Relaxed structures from a DFT study of one Ta atom on free-standing monolayer h-BN with a four-atom hole (one N and its three neighbours) whose 6 rim atoms are replaced by O

They can include metastable forms and reference structures, such as a clean host or a free molecule. Learned potentials proposed many of the starting structures, and made any amorphous part.

A slab (B33N29O6Ta, net moment 1 μB), relaxed in r2SCAN+rVV10:
69
Lattice="14.9964 0 0 -7.4982 12.9873 0 0 0 14" pbc="T T F"
O 1.149 2.219 6.026
O -1.249 2.266 6.007
B -0.049 2.927 6.131
N 11.285 2.124 6.232
B 12.522 2.886 6.169
B 6.239 0.718 6.308
B 8.739 0.716 6.286
B 11.265 0.666 6.283
N 6.224 2.156 6.33
N 8.745 2.158 6.294
B 7.482 2.881 6.332
B 10.012 2.862 6.28
N -0.025 4.343 6.339
N 9.983 4.316 6.313
N 12.477 4.329 6.263
B 11.226 5.046 6.316
B -1.273 5.057 6.325
N -1.26 10.812 6.327
N 1.224 10.812 6.333
B -0.015 11.538 6.31
B 2.467 11.532 6.333
O 4.926 12.896 6.336
N -2.508 12.969 6.339
N -0.011 12.981 6.287
N 2.488 12.974 6.293
B 3.751 0.693 6.44
N 3.694 2.114 6.402
B 4.95 2.861 6.389
N 7.477 4.326 6.375
B 6.22 5.045 6.434
B 8.726 5.049 6.368
N -1.275 6.494 6.372
N 1.227 6.489 6.438
N 8.72 6.507 6.416
N 11.221 6.493 6.365
B -2.523 7.209 6.368
B -0.019 7.207 6.393
B 9.972 7.218 6.408
N -0.021 8.649 6.371
N 2.471 8.645 6.42
N -2.517 8.651 6.37
N 9.977 8.668 6.449
B -3.759 9.368 6.408
B -1.265 9.369 6.353
B 1.227 9.368 6.375
B 3.714 9.363 6.419
N -3.744 10.813 6.414
N 3.702 10.801 6.376
O 6.124 10.815 6.426
B -2.496 11.532 6.356
B 4.943 11.521 6.38
N 4.97 4.311 6.46
B 1.238 5.046 6.455
B 3.707 5.026 6.51
N 3.725 6.482 6.482
N 6.232 6.504 6.462
B 2.477 7.202 6.455
B 4.973 7.21 6.47
B 7.473 7.254 6.456
N 4.972 8.659 6.456
N 7.476 8.733 6.49
B 6.194 9.432 6.462
B 8.75 9.43 6.52
N 2.461 4.316 6.564
O -6.159 10.822 6.621
B -4.981 11.506 6.559
B 2.393 2.835 6.683
O -4.951 12.915 6.653
Ta 1.304 1.292 7.993

A slab (B33N29O6Ta, net moment 1 μB), relaxed in r2SCAN+rVV10:
69
Lattice="14.9964 0 0 -7.4982 12.9873 0 0 0 14" pbc="T T F"
Ta 0.375 0.219 6.969
B 3.719 0.667 6.984
B 6.236 0.713 6.986
B 8.748 0.717 6.99
B 11.278 0.674 6.997
N 3.665 2.116 6.995
N 11.296 2.13 7.005
N 6.219 2.154 6.991
N 8.75 2.158 6.993
O -1.224 2.283 7.044
O 1.163 2.277 7.023
B 2.437 2.888 7.003
B 4.95 2.858 6.992
B 7.485 2.877 6.991
B 10.018 2.863 6.995
B 12.524 2.898 7.011
B -0.042 2.981 7.008
N 2.477 4.326 6.993
N 4.975 4.309 6.992
N 7.484 4.321 6.989
N 9.993 4.314 6.987
N 12.489 4.337 6.983
N -0.015 4.386 6.981
B 3.735 5.045 6.989
B 6.234 5.044 6.988
B 8.736 5.044 6.984
B 11.234 5.047 6.976
B -1.272 5.08 6.974
B 1.245 5.077 6.981
N -1.259 6.507 6.962
N 1.248 6.507 6.971
N 3.744 6.49 6.982
N 6.244 6.499 6.984
N 8.732 6.498 6.977
N 11.237 6.488 6.963
B -2.509 7.21 6.959
B -0.004 7.222 6.963
B 2.499 7.218 6.975
B 4.995 7.218 6.982
B 7.488 7.245 6.979
B 9.988 7.206 6.967
N -2.492 8.644 6.956
N 10 8.648 6.963
N 0 8.659 6.962
N 2.494 8.655 6.973
N 4.995 8.665 6.979
N 7.492 8.718 6.977
B -3.735 9.346 6.959
B -1.246 9.373 6.96
B 1.247 9.379 6.97
B 3.738 9.372 6.978
B 6.222 9.431 6.978
B 8.771 9.398 6.972
O -6.134 10.787 6.977
N -3.707 10.781 6.962
N -1.239 10.815 6.967
N 1.244 10.82 6.975
N 3.725 10.809 6.983
O 6.152 10.823 6.979
B -4.938 11.461 6.968
B -2.478 11.528 6.969
B 0.002 11.543 6.975
B 2.487 11.539 6.983
B 4.963 11.524 6.985
O -4.946 12.856 6.975
O 4.95 12.905 6.993
N -2.514 12.97 6.981
N -0.006 12.985 6.984
N 2.503 12.981 6.99

A slab (B33N29O6Ta, net moment 1 μB), relaxed in r2SCAN+rVV10:
69
Lattice="14.9964 0 0 -7.4982 12.9873 0 0 0 14" pbc="T T F"
O -4.808 12.934 6.518
O -6.118 10.763 6.692
B 3.773 0.692 6.93
B 8.787 9.428 7.002
N 3.71 2.146 7.082
N 7.503 8.732 7.106
N 5.017 0.007 7.19
B 6.259 0.727 7.239
N 6.253 2.174 7.19
B 2.473 2.878 7.204
B 4.986 2.879 7.16
B 7.514 2.893 7.223
N 5.004 4.329 7.197
N 7.513 4.339 7.208
B 3.759 5.051 7.228
B 6.261 5.062 7.201
B 8.764 5.065 7.226
N 6.264 6.515 7.196
N 8.755 6.517 7.199
B 5.013 7.227 7.226
B 7.509 7.264 7.168
N -4.988 8.677 7.223
N 5.01 8.677 7.247
B 6.243 9.436 7.214
N 7.516 0.012 7.31
N 10.021 0.001 7.325
B 8.767 0.728 7.303
B 11.297 0.679 7.328
N 11.327 2.135 7.307
O 1.205 2.223 7.305
N 8.779 2.171 7.267
O -1.188 2.265 7.294
B -0.001 2.944 7.319
B 10.047 2.876 7.282
B 12.563 2.896 7.31
N -2.478 4.338 7.326
N 2.499 4.321 7.253
N 10.021 4.327 7.268
N 0.016 4.364 7.335
B -1.242 5.079 7.343
B 1.267 5.072 7.314
B 11.261 5.063 7.307
N -3.74 6.505 7.319
N 1.264 6.505 7.335
N 3.761 6.497 7.251
B 2.512 7.221 7.304
B 10.007 7.241 7.254
N 2.505 8.659 7.323
B -3.738 9.41 7.334
B 3.749 9.374 7.297
N 1.253 10.828 7.35
N 3.735 10.812 7.314
O 6.17 10.838 7.311
B -2.497 11.546 7.321
B 2.494 11.545 7.332
B 4.969 11.527 7.325
B -5.008 11.574 7.303
B 0.004 11.554 7.342
O 4.967 12.903 7.35
N -1.241 6.512 7.361
B -2.495 7.236 7.351
B 0.01 7.229 7.363
N -2.489 8.672 7.368
N 0.01 8.667 7.379
B -1.243 9.392 7.381
B 1.255 9.386 7.355
N -3.731 10.836 7.399
N -1.238 10.832 7.361
Ta -6.733 12.855 7.482

A slab (B33N29O6Ta, net moment 1 μB), relaxed in r2SCAN+rVV10:
69
Lattice="14.9964 0 0 -7.4982 12.9873 0 0 0 14" pbc="T T F"
Ta -6.736 12.852 6.52
N -1.241 6.512 6.64
B -2.495 7.236 6.64
B 0.01 7.229 6.643
N -2.49 8.672 6.62
N 0.01 8.667 6.624
B -1.243 9.392 6.613
N -3.731 10.836 6.589
N -1.238 10.833 6.633
N 7.516 0.012 6.691
N 10.022 0.001 6.679
B 8.767 0.729 6.7
B 11.297 0.679 6.676
N 11.327 2.135 6.697
O 1.205 2.223 6.71
N 8.779 2.171 6.736
O -1.188 2.266 6.718
B -0.001 2.944 6.695
B 10.047 2.876 6.72
B 12.563 2.896 6.696
N -2.478 4.338 6.676
N 10.021 4.327 6.73
N 0.016 4.365 6.679
B -1.242 5.08 6.663
B 1.267 5.072 6.703
B 11.261 5.063 6.689
N -3.741 6.505 6.671
N 1.263 6.505 6.68
B 2.512 7.221 6.712
B 10.007 7.241 6.735
N 2.505 8.659 6.691
B -3.738 9.41 6.652
B 1.255 9.386 6.653
B 3.749 9.374 6.713
N 1.253 10.828 6.657
N 3.735 10.812 6.693
O 6.17 10.839 6.69
B -2.497 11.547 6.672
B 2.494 11.545 6.675
B 4.969 11.527 6.678
B -5.008 11.575 6.69
B 0.004 11.554 6.659
O 4.967 12.903 6.654
N 5.017 0.007 6.809
B 6.259 0.727 6.763
N 6.253 2.174 6.817
B 2.472 2.878 6.811
B 7.514 2.893 6.782
N 2.499 4.322 6.767
N 5.004 4.329 6.817
N 7.513 4.339 6.796
B 3.759 5.051 6.789
B 6.261 5.062 6.808
B 8.764 5.065 6.773
N 3.761 6.497 6.766
N 6.264 6.515 6.81
N 8.755 6.517 6.796
B 5.013 7.227 6.785
B 7.509 7.263 6.831
N -4.988 8.678 6.763
N 5.01 8.677 6.762
B 6.243 9.436 6.788
N 3.71 2.146 6.93
B 4.986 2.879 6.851
N 7.503 8.732 6.89
B 8.787 9.428 6.99
B 3.773 0.691 7.073
O -6.118 10.761 7.303
O -4.808 12.931 7.48
